Relaxed crystal structures

Ag3Cu3P2S8 (P1), relaxed in r2SCANh:
{"group": "P1", "cell": {"a": 6.262, "b": 6.365, "c": 7.723, "alpha": 89.59, "beta": 89.62, "gamma": 89.47}, "sites": [["Ag", "1a", 0, 0, 0], ["Ag", "1a", 0.0082, 0.4725, 0.7394], ["Ag", "1a", 0.4838, 0.2984, 0.4925], ["Cu", "1a", 0.0045, 0.4848, 0.2467], ["Cu", "1a", 0.4884, 0.8604, 0.7514], ["Cu", "1a", 0.4952, 0.8441, 0.2465], ["P", "1a", 0.4957, 0.3492, 0.0022], ["P", "1a", 0.9816, 0.9731, 0.4921], ["S", "1a", 0.3118, 0.9348, 0.4967], ["S", "1a", 0.3655, 0.5018, 0.2152], ["S", "1a", 0.4012, 0.0362, 1.0013], ["S", "1a", 0.4013, 0.5019, 0.7791], ["S", "1a", 0.8209, 0.3638, 0.0139], ["S", "1a", 0.8544, 0.8468, 0.7148], ["S", "1a", 0.8615, 0.8165, 0.2796], ["S", "1a", 0.8904, 0.2822, 0.4754]]}

Ag2BeGeSe4 (I-4), relaxed in r2SCANh:
{"group": "I-4", "cell": {"a": 5.938, "c": 10.405}, "sites": [["Ag", "2a", 0, 0, 0], ["Ag", "2c", 0, 0.5, 0.25], ["Be", "2b", 0, 0, 0.5], ["Ge", "2d", 0, 0.5, 0.75], ["Se", "8g", 0.2008, 0.2424, 0.6186]]}

AgHg2BSe4 (I-4), relaxed in r2SCANh:
{"group": "I-4", "cell": {"a": 5.785, "c": 11.464}, "sites": [["Ag", "2a", 0, 0, 0], ["Hg", "2b", 0, 0, 0.5], ["Hg", "2c", 0, 0.5, 0.25], ["B", "2d", 0, 0.5, 0.75], ["Se", "8g", 0.2005, 0.2927, 0.8577]]}

AgHg2BSe4 (Pmn21), relaxed in r2SCANh:
{"group": "Pmn2_1", "cell": {"a": 8.172, "b": 6.954, "c": 6.737}, "sites": [["Hg", "4b", 0.2582, 0.3018, 0], ["Ag", "2a", 0, 0.8522, -0.0332], ["B", "2a", 0, 0.1875, 0.4763], ["Se", "2a", 0, 0.1899, 0.784], ["Se", "2a", 0, 0.9123, 0.3604], ["Se", "4b", 0.2128, 0.3229, 0.385]]}

Ag2HgSnTeSe3 (Cm), relaxed in r2SCANh:
{"group": "Cm", "cell": {"a": 8.731, "b": 8.579, "c": 7.605, "beta": 124.41}, "sites": [["Ag", "4b", 0, 0.2314, 0], ["Hg", "2a", 0.4805, 0, 0.486], ["Sn", "2a", 0.9726, 0, 0.4797], ["Te", "2a", 0.3555, 0, 0.7523], ["Se", "2a", 0.8569, 0, 0.7214], ["Se", "4b", 0.3646, 0.2598, 0.237]]}

Ag2HgSnTeSe3 (P1), relaxed in r2SCANh:
{"group": "P1", "cell": {"a": 6.2, "b": 6.271, "c": 7.506, "alpha": 64.81, "beta": 66.09, "gamma": 90.34}, "sites": [["Ag", "1a", 0, 0, 0], ["Ag", "1a", 0.7292, 0.2016, 0.5328], ["Hg", "1a", 0.4708, 0.468, 0.0236], ["Sn", "1a", 0.2145, 0.7267, 0.5264], ["Te", "1a", 0.6086, 0.6078, 0.2735], ["Se", "1a", 0.0991, 0.0848, 0.2798], ["Se", "1a", 0.8583, 0.3628, 0.7645], ["Se", "1a", 0.339, 0.8387, 0.7676]]}

Ag2HgGeTeS3 (Cm), relaxed in r2SCANh:
{"group": "Cm", "cell": {"a": 8.316, "b": 8.025, "c": 7.2, "beta": 123.94}, "sites": [["Ag", "4b", 0, 0.2074, 0], ["Hg", "2a", 0.4648, 0, 0.482], ["Ge", "2a", 0.9495, 0, 0.4598], ["Te", "2a", 0.3215, 0, 0.7449], ["S", "2a", 0.8387, 0, 0.6782], ["S", "4b", 0.3585, 0.2762, 0.2374]]}

Ag2HgGeTeS3 (P1), relaxed in r2SCANh:
{"group": "P1", "cell": {"a": 5.896, "b": 6.045, "c": 7.063, "alpha": 63.39, "beta": 66.16, "gamma": 90.32}, "sites": [["Ag", "1a", 0, 0, 0], ["Ag", "1a", 0.6454, 0.1521, 0.5657], ["Hg", "1a", 0.4291, 0.4181, 0.0521], ["Ge", "1a", 0.1442, 0.6954, 0.5579], ["Te", "1a", 0.5449, 0.607, 0.2975], ["S", "1a", 0.042, 0.034, 0.3305], ["S", "1a", 0.8263, 0.3503, 0.7707], ["S", "1a", 0.2592, 0.7739, 0.7917]]}
